Relaxed structures: K(110) on Ta2C(01−12) (anti-CdI2 structure)

The metal film is strained to fit the substrate, and the learned potential PET-MAD placed it. DFT then relaxed the substrate's upper half and the film's two nearest planes, with the rest of the film rigid.

The strained film alone (24 K atoms), relaxed in r2SCAN+rVV10:
24
Lattice="0 7.2948 0 -15.5141 0 0 0 0 32.8472" pbc="T T F"
K -13.005 0.916 15.605
K -7.902 0.891 15.6
K -2.734 0.919 15.606
K -10.417 4.67 16.04
K -5.357 4.663 16.02
K -0.115 4.663 15.999
K -0.137 1.448 19.545
K -10.48 1.451 19.574
K -5.32 1.45 19.557
K -13.068 5.118 19.802
K -7.897 5.124 19.833
K -2.728 5.116 19.793
K -13.086 1.6 23.61
K -7.914 1.6 23.61
K -2.743 1.6 23.61
K -10.5 5.247 23.61
K -5.328 5.247 23.61
K -0.157 5.247 23.61
K -10.5 1.6 27.359
K -5.328 1.6 27.359
K -0.157 1.6 27.359
K -13.085 5.247 27.359
K -7.914 5.247 27.359
K -2.743 5.247 27.359

The substrate's slab alone (25 C and 50 Ta atoms), relaxed in r2SCAN+rVV10:
75
Lattice="0 7.2948 0 -15.5141 0 0 0 0 32.8472" pbc="T T F"
Ta -13.961 5.422 5.5
Ta -10.859 5.422 5.5
Ta -7.756 5.422 5.5
Ta -4.653 5.422 5.5
Ta -1.55 5.422 5.5
C -12.41 3.929 5.597
C -9.307 3.929 5.597
C -6.204 3.929 5.597
C -3.102 3.929 5.597
C 0.001 3.929 5.597
Ta -13.961 2.494 6.101
Ta -10.858 2.494 6.101
Ta -7.756 2.494 6.101
Ta -4.653 2.494 6.101
Ta -1.55 2.494 6.101
Ta -12.411 0.162 7.157
Ta -9.308 0.162 7.157
Ta -6.205 0.162 7.157
Ta -3.102 0.162 7.157
Ta 0.001 0.162 7.157
C -13.962 5.945 7.527
C -10.859 5.945 7.527
C -7.756 5.945 7.527
C -4.653 5.945 7.527
C -1.551 5.945 7.527
Ta -12.41 4.449 7.847
Ta -9.308 4.449 7.847
Ta -6.205 4.449 7.847
Ta -3.102 4.449 7.847
Ta 0.001 4.449 7.847
Ta -13.963 2.131 8.99
Ta -10.86 2.131 8.99
Ta -7.757 2.131 8.99
Ta -4.654 2.131 8.99
Ta -1.551 2.131 8.99
C -12.411 0.624 9.308
C -9.308 0.624 9.308
C -6.206 0.624 9.308
C -3.103 0.624 9.308
C 0 0.624 9.308
Ta -13.963 6.411 9.625
Ta -10.86 6.411 9.625
Ta -7.757 6.411 9.625
Ta -4.654 6.411 9.625
Ta -1.551 6.411 9.625
Ta -12.411 4.094 10.77
Ta -9.308 4.094 10.77
Ta -6.205 4.094 10.77
Ta -3.102 4.094 10.77
Ta 0.001 4.094 10.77
C -13.962 2.598 11.089
C -10.859 2.598 11.089
C -7.756 2.598 11.089
C -4.654 2.598 11.089
C -1.551 2.598 11.089
Ta -12.411 1.086 11.457
Ta -9.308 1.086 11.457
Ta -6.205 1.086 11.457
Ta -3.102 1.086 11.457
Ta 0 1.086 11.457
Ta -13.961 6.049 12.517
Ta -10.858 6.049 12.517
Ta -7.755 6.049 12.517
Ta -4.652 6.049 12.517
Ta -1.55 6.049 12.517
C -12.41 4.615 13.02
C -9.307 4.615 13.02
C -6.204 4.615 13.02
C -3.101 4.615 13.02
C 0.001 4.615 13.02
Ta -13.962 3.12 13.115
Ta -10.859 3.12 13.115
Ta -7.756 3.12 13.115
Ta -4.653 3.12 13.115
Ta -1.55 3.12 13.115

The strained film alone (24 K atoms), relaxed in r2SCAN+rVV10:
24
Lattice="0 7.2948 0 -15.5141 0 0 0 0 32.8472" pbc="T T F"
K -13.06 1.679 15.13
K -7.889 1.679 15.13
K -2.717 1.679 15.13
K -10.475 5.326 15.13
K -5.303 5.326 15.13
K -0.132 5.326 15.13
K -10.485 1.678 18.996
K -5.314 1.678 18.996
K -0.143 1.678 18.996
K -13.071 5.326 18.996
K -7.9 5.326 18.996
K -2.728 5.326 18.996
K -13.068 1.675 22.702
K -7.896 1.675 22.702
K -2.725 1.675 22.702
K -10.482 5.323 22.702
K -5.311 5.323 22.702
K -0.14 5.323 22.702
K -10.482 1.675 26.451
K -5.311 1.675 26.451
K -0.14 1.675 26.451
K -13.068 5.323 26.451
K -7.896 5.323 26.451
K -2.725 5.323 26.451
